Relaxed structures from a DFT study of the asymmetric 51.7° grain boundary (6 -8 5)/(2 0 -1) (Σ25) in CsCl-type RuAl

They can include metastable forms and reference structures, such as a clean host or a free molecule. Learned potentials proposed many of the starting structures, and made any amorphous part.

A form of the boundary (123 Al and 123 Ru atoms), relaxed in r2SCAN:
246
Lattice="8.9491 0 0.0023 -0.9943 11.1171 0.0058 3.7632 -0.1909 33.3725" pbc="T T T"
Al 0.479 2.055 0.188
Ru 4.983 9.642 0.24
Al 1.484 6.112 0.382
Ru 6.943 2.633 0.559
Al 2.494 10.241 0.635
Ru 7.977 6.716 0.793
Al 4.444 3.211 1.04
Al 5.51 7.282 1.142
Ru -0.004 10.806 1.071
Ru 1.974 3.781 1.386
Al 7.452 0.279 1.454
Ru 3.019 7.859 1.474
Al 8.441 4.351 1.78
Ru 4.96 0.857 1.891
Al 0.528 8.437 1.97
Ru 5.968 4.934 2.161
Al 2.47 1.451 2.303
Ru 6.992 9.034 2.34
Al 3.468 5.494 2.583
Ru 8.926 2.001 2.723
Al 4.489 9.611 2.759
Ru 1.007 6.07 2.941
Al 6.42 2.596 3.114
Ru 1.986 10.206 3.153
Al 7.485 6.644 3.339
Ru 3.946 3.199 3.588
Ru 4.993 7.225 3.649
Al -0.508 10.767 3.644
Al 2.559 7.818 3.862
Ru 6.959 0.258 3.978
Al 1.462 3.77 3.957
Al 4.462 0.854 4.413
Ru 7.905 4.258 4.36
Ru 0.094 8.354 4.537
Al 5.433 4.892 4.729
Ru 1.947 1.45 4.846
Al 6.478 8.964 4.759
Al 8.427 1.952 5.312
Ru 2.913 5.555 5.34
Ru 3.915 9.547 5.286
Al 0.421 5.9 5.41
Al 1.405 10.303 5.577
Ru 5.927 2.657 5.848
Ru 6.942 6.569 5.917
Al 4.611 7.168 6.042
Al 3.457 3.196 6.168
Ru 7.852 10.624 6.247
Al 2.004 7.862 6.344
Al 6.409 0.241 6.361
Ru 1.017 3.638 6.658
Al 8.386 8.223 6.863
Ru 3.911 0.839 6.975
Al 7.628 4.526 7.119
Al 1.343 1.124 7.339
Ru 6.001 8.841 7.253
Ru 5.127 4.975 7.606
Al 3.725 9.703 7.726
Ru 7.794 2.138 7.923
Ru 1.27 9.643 8.035
Ru 3.426 7.268 8.151
Al 2.683 4.842 8.339
Ru 5.211 2.516 8.38
Al 0.901 7.011 8.815
Al 6.774 0.164 8.94
Ru 7.297 6.816 8.899
Al 7.827 9.487 8.921
Ru 2.511 2.358 9.107
Ru 9.29 4.478 9.169
Ru 4.316 0.223 9.495
Ru 5.297 8.958 9.61
Al 6.862 4.36 9.847
Al 4.91 6.449 9.983
Al 1.853 -0.041 10.113
Al 8.955 2.135 10.124
Al 2.778 8.809 10.131
Ru 4.38 4.048 10.405
Ru 6.373 1.95 10.62
Ru 2.393 6.284 10.649
Ru 9.301 8.585 10.696
Ru 7.312 10.845 10.84
Al 8.821 6.124 11.236
Al 1.883 3.89 11.256
Al 3.86 1.73 11.408
Al 6.901 8.298 11.402
Al 4.818 10.638 11.483
Ru 6.366 5.879 11.926
Ru 1.399 1.482 12.044
Ru 8.332 3.725 11.97
Ru 4.363 8.11 12.038
Ru 2.366 10.367 12.071
Al 5.837 3.487 12.618
Al 3.889 5.66 12.634
Al 1.872 7.89 12.671
Al 8.866 10.116 12.745
Al 7.851 1.313 12.757
Ru 3.368 3.277 13.317
Ru 1.385 5.46 13.304
Ru 5.374 1.071 13.379
Ru 8.354 7.657 13.35
Ru 6.365 9.908 13.382
Al 2.89 0.816 14.047
Al 9.824 3.048 14.011
Al 7.854 5.252 13.998
Al 5.881 7.448 14.003
Al 3.886 9.708 14.035
Ru 9.351 0.587 14.695
Ru 7.336 2.84 14.695
Ru 5.368 5.023 14.654
Ru 3.382 7.247 14.674
Ru 1.408 9.456 14.708
Al 2.873 4.812 15.33
Al 9.846 7.011 15.341
Al 6.861 0.366 15.359
Al 4.85 2.601 15.355
Al 7.865 9.237 15.351
Ru 4.375 0.143 16.029
Ru 2.374 2.378 16.013
Ru 9.338 4.587 16.026
Ru 7.364 6.795 16.024
Ru 5.375 9.016 16.016
Al 1.886 -0.086 16.686
Al 8.83 2.143 16.673
Al 6.845 4.377 16.7
Al 4.882 6.568 16.671
Al 2.897 8.802 16.699
Ru 4.362 4.15 17.348
Ru 2.388 6.357 17.346
Ru 7.352 10.801 17.343
Ru 6.352 1.929 17.356
Ru 9.353 8.566 17.359
Al 3.861 1.708 18.021
Al 1.881 3.934 18.031
Al 8.853 6.133 18.042
Al 6.877 8.344 18.017
Al 4.865 10.578 18.013
Ru 10.318 1.489 18.663
Ru 8.344 3.697 18.697
Ru 6.358 5.921 18.717
Ru 4.39 8.104 18.677
Ru 2.375 10.357 18.677
Al 7.84 1.236 19.337
Al 8.836 10.128 19.324
Al 5.845 3.497 19.369
Al 3.873 5.693 19.374
Al 1.902 7.897 19.36
Ru 5.362 1.036 19.989
Ru 3.372 3.288 20.021
Ru 6.353 9.873 19.993
Ru 10.342 5.485 20.068
Ru 8.358 7.667 20.054
Al 2.861 0.828 20.626
Al 3.875 9.632 20.615
Al 9.855 3.055 20.701
Al 7.838 5.284 20.737
Al 5.889 7.458 20.753
Ru 9.36 0.577 21.301
Ru 7.363 2.835 21.334
Ru 10.328 9.462 21.328
Ru 5.361 5.065 21.446
Ru 3.395 7.22 21.401
Al 6.909 0.306 21.889
Al 4.825 2.646 21.97
Al 7.866 9.215 21.964
Al 2.905 4.82 22.136
Al 9.843 7.055 22.116
Ru 4.415 0.099 22.531
Ru 2.425 2.359 22.676
Ru 9.333 4.66 22.722
Ru 5.354 8.994 22.752
Ru 7.347 6.896 22.966
Al 8.948 2.135 23.241
Al 2.771 8.81 23.248
Al 10.868 -0.132 23.253
Al 6.816 4.496 23.389
Al 4.865 6.584 23.525
Ru 6.43 1.986 23.762
Ru 7.411 10.721 23.877
Ru 2.437 6.466 24.202
Ru 9.215 8.586 24.264
Al 4.953 10.781 24.432
Al 3.9 1.458 24.451
Ru 4.43 4.129 24.473
Al 10.825 3.934 24.557
Al 9.043 6.102 25.032
Ru 6.515 8.429 24.991
Ru 8.3 3.677 25.22
Ru 10.457 1.301 25.337
Ru 3.932 8.806 25.449
Al 8.002 1.242 25.646
Ru 6.599 5.969 25.766
Al 10.384 9.82 26.032
Ru 5.726 2.103 26.118
Al 4.098 6.418 26.252
Ru 7.816 10.105 26.396
Al 3.341 2.721 26.508
Ru 10.71 7.306 26.714
Al 9.722 3.083 27.028
Al 5.318 10.704 27.01
Ru 3.875 0.32 27.125
Al 8.27 7.749 27.204
Al 7.115 3.776 27.329
Ru 4.785 4.376 27.455
Ru 5.8 8.287 27.524
Al 10.322 0.642 27.795
Al 11.306 5.045 27.961
Ru 8.813 5.389 28.032
Ru 7.812 1.397 28.085
Al 3.3 8.992 28.06
Ru 9.78 9.494 28.526
Al 5.248 1.981 28.613
Al 6.294 6.052 28.643
Ru 11.632 2.591 28.834
Ru 3.821 6.687 29.011
Al 7.264 10.09 28.959
Al 10.264 7.174 29.415
Ru 4.767 10.686 29.393
Al 9.167 3.126 29.51
Al 12.235 0.177 29.728
Ru 6.733 3.719 29.722
Ru 7.78 7.746 29.784
Al 4.242 4.3 30.033
Ru 9.74 0.738 30.218
Al 5.306 8.349 30.257
Ru 10.72 4.874 30.431
Al 7.238 1.333 30.612
Ru 2.8 8.944 30.649
Al 8.259 5.45 30.789
Ru 4.734 1.911 31.032
Al 9.256 9.493 31.068
Ru 5.758 6.01 31.21
Al 11.199 2.508 31.401
Ru 6.767 10.088 31.481
Al 3.286 6.593 31.592
Ru 8.707 3.086 31.898
Al 4.275 10.666 31.917
Ru 9.752 7.163 31.986
Al 6.216 3.662 32.23
Ru 11.731 0.139 32.3
Al 7.283 7.733 32.332
Ru 3.749 4.228 32.579
Al 9.232 0.703 32.737
Ru 4.784 8.311 32.813
Al 10.243 4.832 32.989
Ru 6.743 1.303 33.131
Al 11.248 8.889 33.183
Ru 7.741 5.368 33.373

A form of the boundary (112 Al and 112 Ru atoms), relaxed in r2SCAN:
224
Lattice="8.9491 0 -0.0065 -0.9943 11.1171 0.0036 -0.432 -3.6619 30.5265" pbc="T T T"
Al 5.001 2.034 0.049
Ru -0.497 5.559 0
Ru 0.478 9.655 0.308
Al 5.947 6.157 0.432
Ru 2.511 2.615 0.495
Al 6.946 10.225 0.721
Al 0.031 3.189 0.846
Ru 3.462 6.724 0.846
Ru 4.475 10.794 1.074
Ru 6.475 3.787 1.246
Al 0.967 7.324 1.281
Al 2.98 0.245 1.477
Al 3.988 4.366 1.716
Ru 7.428 7.894 1.682
Ru 0.509 0.837 1.841
Ru 1.503 4.948 2.08
Al 4.949 8.472 2.078
Al 6.97 1.394 2.199
Al 7.956 5.545 2.473
Ru 2.48 9.04 2.508
Ru 4.487 1.978 2.56
Al -0.034 9.623 2.864
Al 1.983 2.555 3.021
Ru 5.446 6.136 2.959
Ru 8.452 3.163 3.347
Ru 6.43 10.176 3.348
Al 2.954 6.702 3.417
Al 4.958 -0.375 3.622
Al 5.938 3.746 3.669
Ru 0.458 7.317 3.84
Ru 2.456 0.195 4.076
Al -0.014 0.807 4.323
Ru 3.417 4.291 4.271
Al 6.95 7.918 4.278
Al 0.943 4.93 4.459
Ru 6.476 1.36 4.75
Ru 4.494 8.425 4.776
Al 3.954 1.958 4.903
Ru 7.389 5.548 4.98
Al 2.024 8.978 5.057
Al 4.822 5.987 5.436
Ru -0.339 9.808 5.616
Ru 1.438 2.412 5.707
Al 8.019 3.149 5.703
Ru 2.323 6.496 6.04
Al 6.126 10.135 6.051
Ru 5.683 3.648 6.156
Al -0.188 7.356 6.333
Al 3.332 3.69 6.758
Al 5.23 1.012 6.853
Ru 0.89 4.547 6.932
Ru 2.73 0.694 6.959
Ru 6.122 7.527 7.023
Ru 3.793 9.585 7.035
Ru 7.618 5.197 7.463
Al 0.272 0.566 7.755
Al 1.266 9.397 7.837
Al 3.456 7.335 8.023
Al 5.156 5.132 8.14
Al 7.071 2.769 8.156
Ru 7.678 9.233 8.317
Ru 6.775 0.302 8.526
Ru 0.805 6.959 8.572
Ru 4.636 2.61 8.651
Ru 2.69 4.957 8.698
Al 2.185 2.391 9.144
Al 4.228 0.125 9.208
Al 5.244 9.036 9.209
Al 7.265 6.862 9.36
Al 0.217 4.6 9.471
Ru 1.755 -0.049 9.771
Ru -0.24 2.123 9.892
Ru 2.742 8.85 9.883
Ru 6.705 4.39 10.016
Ru 4.773 6.651 10.006
Al 8.259 -0.329 10.524
Al 0.243 8.642 10.495
Al 6.206 1.911 10.607
Al 4.24 4.174 10.663
Al 2.252 6.449 10.682
Ru 5.748 -0.508 11.221
Ru 3.719 1.71 11.233
Ru 1.782 3.922 11.265
Ru -0.224 6.212 11.323
Ru 6.732 8.416 11.257
Al 3.244 -0.707 11.875
Al 1.273 1.474 11.893
Al 4.23 8.21 11.944
Al 8.242 3.722 11.96
Al 6.25 5.963 11.989
Ru 0.776 -0.947 12.556
Ru 7.74 1.272 12.569
Ru 5.744 3.499 12.618
Ru 3.754 5.744 12.619
Ru 1.741 7.988 12.596
Al 5.243 1.054 13.228
Al 7.232 -1.152 13.251
Al 3.261 3.278 13.264
Al 1.276 5.507 13.276
Al -0.734 7.75 13.286
Ru 4.738 -1.369 13.923
Ru 2.761 0.832 13.919
Ru 0.778 3.053 13.931
Ru 5.735 7.526 13.943
Ru 7.736 5.289 13.954
Al 2.256 -1.605 14.598
Al 0.272 0.605 14.575
Al 7.236 2.835 14.587
Al 5.24 5.074 14.603
Al 3.246 7.299 14.595
Ru 6.732 0.398 15.246
Ru 8.722 -1.827 15.257
Ru 4.746 2.616 15.256
Ru 2.755 4.847 15.271
Ru 0.769 7.065 15.281
Al 4.254 0.164 15.932
Al 2.261 2.389 15.924
Al 0.264 4.628 15.94
Al 5.245 9.068 15.929
Al 7.228 6.858 15.952
Ru 1.766 -0.063 16.584
Ru -0.235 2.174 16.573
Ru 6.722 4.41 16.596
Ru 4.74 6.631 16.608
Ru 2.763 8.832 16.604
Al 8.235 -0.287 17.241
Al 6.225 1.956 17.251
Al 4.24 4.185 17.263
Al 2.258 6.409 17.299
Al 0.269 8.615 17.276
Ru 5.76 -0.525 17.931
Ru 3.747 1.719 17.908
Ru 1.757 3.964 17.909
Ru -0.24 6.191 17.958
Ru 6.725 8.41 17.971
Al 1.25 1.5 18.538
Al 3.271 -0.746 18.583
Al -0.741 3.741 18.568
Al 6.228 5.989 18.634
Al 4.256 8.17 18.652
Ru 7.725 1.251 19.204
Ru 0.769 -0.953 19.27
Ru 5.719 3.541 19.262
Ru 3.782 5.753 19.294
Ru 1.753 7.971 19.307
Al 5.249 1.014 19.845
Al 3.261 3.289 19.864
Al 1.295 5.552 19.92
Al 7.258 -1.179 20.032
Al -0.758 7.793 20.003
Ru 2.728 0.812 20.521
Ru 0.796 3.073 20.511
Ru 4.759 -1.387 20.645
Ru 7.741 5.34 20.635
Ru 5.746 7.512 20.756
Al 7.284 2.863 21.056
Al 0.235 0.601 21.167
Al 2.257 -1.573 21.319
Al 3.273 7.338 21.32
Al 5.315 5.072 21.383
Ru 4.811 2.507 21.829
Ru 2.865 4.853 21.876
Ru 6.696 0.505 21.955
Ru 0.725 7.161 22.001
Ru -0.177 -1.77 22.21
Al 2.345 2.332 22.387
Al 0.43 4.694 22.371
Al 4.045 0.128 22.504
Al 6.234 -1.934 22.69
Al 7.229 6.897 22.772
Ru -0.117 2.267 23.064
Ru 3.708 -2.122 23.492
Ru 1.379 -0.064 23.505
Ru 6.61 2.916 23.595
Ru 4.771 6.769 23.568
Al 2.27 6.451 23.675
Al 4.169 3.773 23.769
Al 7.689 0.107 24.194
Ru 1.818 3.815 24.371
Al 1.375 -2.672 24.477
Ru 5.178 0.967 24.487
Al -0.518 4.314 24.824
Ru 6.063 5.051 24.821
Ru 7.84 -2.345 24.911
Al 2.679 1.477 25.092
Al 5.477 -1.515 25.471
Ru 0.112 1.915 25.547
Al 3.547 5.505 25.624
Ru 3.007 -0.962 25.751
Ru 1.025 6.104 25.777
Al 6.558 2.533 26.069
Al 0.551 -0.455 26.249
Al 7.515 6.656 26.204
Ru 4.084 3.172 26.256
Ru 5.045 7.268 26.452
Ru 7.043 0.146 26.687
Al 1.563 3.717 26.858
Al 2.543 7.838 26.905
Al 4.547 0.761 27.11
Ru 1.07 -2.713 27.179
Ru -0.951 4.3 27.18
Al 5.518 4.908 27.506
Ru 2.055 1.327 27.568
Al 7.535 -2.16 27.663
Ru 5.021 -1.577 28.019
Ru 3.014 5.485 27.967
Al -0.456 1.918 28.054
Al 0.53 6.069 28.328
Al 2.552 -1.009 28.449
Ru 5.997 2.515 28.447
Ru 6.992 6.626 28.686
Ru 0.073 -0.431 28.845
Al 3.513 3.097 28.811
Al 4.521 7.218 29.05
Al 6.534 0.139 29.246
Ru 1.026 3.676 29.281
Ru 3.025 -3.331 29.453
Ru 4.039 0.739 29.681
Al 7.47 4.274 29.681
Al 0.555 -2.762 29.806
Ru 4.99 4.848 30.032
Al 1.554 1.306 30.095
Ru 7.023 -2.192 30.219
Al 2.5 5.429 30.478

A form of the boundary (122 Al and 122 Ru atoms), relaxed in r2SCAN:
244
Lattice="8.9491 0 0.0041 -0.9943 11.1171 0.0003 2.4888 3.7398 33.2126" pbc="T T T"
Ru -0.497 5.559 0
Al 4.949 2.054 0.201
Ru 0.509 9.641 0.223
Al 5.984 6.143 0.338
Ru 2.477 2.618 0.604
Al 6.966 10.228 0.622
Ru 3.496 6.706 0.749
Al -0.029 3.209 1.039
Al 1.017 7.279 1.145
Ru 4.481 10.828 1.066
Ru 6.446 3.777 1.404
Al 2.987 0.283 1.48
Ru 7.482 7.877 1.508
Al 3.945 4.329 1.816
Ru 0.486 0.847 1.877
Al 4.987 8.447 1.907
Ru 1.488 4.917 2.167
Ru 2.487 9.042 2.329
Al 6.952 1.47 2.382
Al 7.973 5.489 2.54
Ru 4.482 2.019 2.774
Ru 5.483 6.06 2.829
Al 0.004 9.618 2.801
Ru 6.467 10.215 3.127
Al 1.958 2.579 3.151
Al 2.976 6.633 3.237
Ru 8.449 3.153 3.644
Al 3.99 10.801 3.588
Ru 0.498 7.252 3.66
Al 6.948 7.842 3.944
Al 5.953 3.696 4.033
Ru 1.5 11.36 4.011
Al 8.983 0.768 4.353
Ru 3.426 4.259 4.424
Ru 4.427 8.399 4.389
Al 0.987 4.9 4.686
Al 1.955 9.021 4.813
Ru 7.393 5.531 5.077
Ru 6.551 1.426 5.217
Al 4.97 6.041 5.193
Al 3.993 1.995 5.366
Ru 8.346 9.49 5.429
Al 5.899 10.049 5.458
Ru 2.497 6.671 5.782
Ru 1.48 2.493 5.88
Al 0.029 7.13 6.073
Ru 3.495 10.751 6.16
Al 8.069 3.614 6.358
Al 0.972 11.111 6.404
Ru 6.457 7.628 6.457
Ru 5.538 3.999 6.827
Al 8.443 1.142 6.948
Al 4.134 8.47 6.87
Ru 1.654 8.819 7.343
Ru 3.952 5.925 7.493
Al 5.45 1.451 7.731
Al 3.14 3.467 7.729
Ru 6.189 10.35 7.828
Al 1.266 5.785 7.965
Al 8.161 8.574 8.023
Ru 7.691 5.74 8.132
Ru 2.814 1.038 8.42
Ru 0.681 3.23 8.394
Ru 3.749 10.119 8.746
Ru 5.67 7.874 8.809
Al 7.207 3.267 9.143
Al 5.392 5.346 9.382
Al 3.156 7.688 9.359
Al 8.27 12.012 9.394
Al 1.183 9.897 9.497
Ru 4.758 2.944 9.752
Ru 2.768 5.163 9.826
Ru 0.696 7.429 9.865
Ru 5.74 11.88 9.914
Ru 7.6 9.671 10.079
Al 9.2 4.959 10.444
Al 2.25 2.722 10.489
Al 7.247 7.154 10.617
Al 3.234 11.685 10.639
Al 5.17 9.46 10.728
Ru 8.683 2.558 11.21
Ru 6.779 4.734 11.258
Ru 4.726 6.963 11.3
Ru 2.732 9.206 11.347
Ru 0.751 11.449 11.329
Al 6.193 2.339 11.914
Al 4.253 4.497 11.875
Al 2.218 6.741 11.88
Al 0.264 8.949 11.981
Al 7.202 11.26 12.003
Ru 1.755 4.311 12.52
Ru 3.721 2.111 12.576
Ru 8.716 6.497 12.575
Ru 6.719 8.747 12.629
Ru 4.725 11.02 12.633
Al 1.231 1.901 13.27
Al 8.241 4.081 13.277
Al 6.239 6.307 13.275
Al 4.245 8.546 13.304
Al 2.249 10.778 13.31
Ru 7.703 1.668 13.95
Ru 5.732 3.879 13.919
Ru 3.732 6.09 13.91
Ru 1.758 8.297 13.951
Ru 8.71 10.544 13.951
Al 3.238 3.658 14.575
Al 1.25 5.854 14.577
Al 8.22 8.083 14.598
Al 6.229 10.323 14.614
Al 4.223 12.561 14.609
Ru 9.712 3.429 15.277
Ru 7.72 5.647 15.275
Ru 5.73 7.87 15.283
Ru 3.742 10.1 15.286
Ru 1.744 12.337 15.276
Al 7.214 3.206 15.941
Al 5.225 5.425 15.923
Al 3.246 7.65 15.938
Al 1.252 9.878 15.935
Al 8.206 12.095 15.932
Ru 4.728 2.988 16.598
Ru 2.739 5.212 16.594
Ru 0.755 7.43 16.606
Ru 7.72 9.647 16.617
Ru 5.73 11.871 16.613
Al 2.252 2.764 17.279
Al 9.207 4.981 17.276
Al 7.213 7.209 17.273
Al 5.233 9.435 17.288
Al 3.245 11.653 17.27
Ru 8.715 2.522 17.935
Ru 6.717 4.759 17.925
Ru 4.728 6.989 17.929
Ru 2.739 9.213 17.936
Ru 0.747 11.43 17.934
Al 6.236 2.298 18.602
Al 4.23 4.536 18.597
Al 2.238 6.776 18.613
Al 9.209 9.005 18.634
Al 7.221 11.201 18.636
Ru 1.748 4.315 19.26
Ru 8.701 6.562 19.26
Ru 6.727 8.769 19.301
Ru 4.726 10.98 19.292
Ru 2.756 13.191 19.262
Al 8.21 4.081 19.901
Al 6.214 6.313 19.907
Al 4.22 8.552 19.937
Al 2.218 10.778 19.934
Al 9.228 12.958 19.941
Ru 5.733 3.839 20.578
Ru 3.739 6.112 20.582
Ru 1.743 8.362 20.636
Ru 6.737 12.749 20.635
Ru 8.703 10.548 20.691
Al 3.257 3.599 21.208
Al 10.194 5.91 21.231
Al 8.24 8.118 21.331
Al 6.206 10.362 21.337
Al 4.265 12.52 21.298
Ru 9.708 3.41 21.882
Ru 7.727 5.653 21.864
Ru 5.733 7.896 21.911
Ru 3.679 10.125 21.953
Ru 1.776 12.301 22.001
Al 5.289 5.399 22.483
Al 7.225 3.174 22.572
Al 3.212 7.705 22.594
Al 8.209 12.137 22.723
Al 1.259 9.9 22.767
Ru 2.859 5.188 23.132
Ru 4.719 2.979 23.297
Ru 9.763 7.43 23.346
Ru 7.691 9.696 23.385
Ru 5.701 11.915 23.459
Al 9.276 4.962 23.714
Al 2.189 2.847 23.817
Al 5.067 9.514 23.829
Al 7.303 7.171 23.853
Al 3.252 11.592 24.068
Ru 4.788 6.985 24.402
Ru 6.71 4.741 24.466
Ru 9.777 11.629 24.817
Ru 7.645 13.821 24.792
Ru 2.768 9.119 25.079
Al 2.298 6.285 25.189
Al 9.192 9.075 25.246
Ru 4.27 4.509 25.383
Al 7.318 11.392 25.483
Al 5.009 13.408 25.481
Ru 6.507 8.934 25.718
Ru 8.804 6.04 25.868
Al 6.325 6.389 26.341
Al 2.016 13.717 26.263
Ru 4.921 10.86 26.384
Al 9.487 3.748 26.807
Ru 4.002 7.231 26.755
Al 2.39 11.245 26.854
Ru 6.964 4.108 27.051
Al 10.429 7.729 27.139
Ru 8.978 12.366 27.331
Ru 7.961 8.188 27.429
Al 4.559 4.81 27.753
Ru 2.112 5.369 27.782
Al 6.466 12.864 27.845
Al 5.488 8.818 28.018
Ru 3.908 13.433 27.994
Ru 3.066 9.329 28.134
Al 8.504 5.838 28.399
Al 9.471 9.959 28.525
Ru 6.032 6.46 28.822
Ru 7.033 10.6 28.787
Al 1.475 14.091 28.858
Ru 8.959 3.499 29.201
Al 4.506 11.163 29.178
Al 3.511 7.017 29.268
Al 6.469 4.058 29.623
Ru 9.961 7.607 29.551
Ru 2.01 11.706 29.567
Al 7.482 8.226 29.974
Ru 3.992 4.644 30.085
Al 8.501 12.28 30.061
Al 10.455 5.241 30.41
Ru 4.975 8.799 30.382
Ru 5.977 12.84 30.437
Al 2.486 9.37 30.672
Al 3.507 13.39 30.829
Ru 7.971 5.818 30.882
Ru 8.971 9.942 31.044
Al 5.472 6.412 31.304
Ru 9.973 14.012 31.335
Al 6.514 10.53 31.395
Ru 2.977 6.982 31.704
Al 7.472 14.576 31.731
Ru 4.012 11.083 31.808
Ru 5.978 4.031 32.146
Al 9.442 7.58 32.067
Al 10.488 11.65 32.172
Ru 6.963 8.153 32.463
Al 3.492 4.631 32.589
Ru 7.982 12.241 32.607
Al 4.474 8.716 32.873
Ru 9.95 5.218 32.988
Al 5.509 12.805 33.01
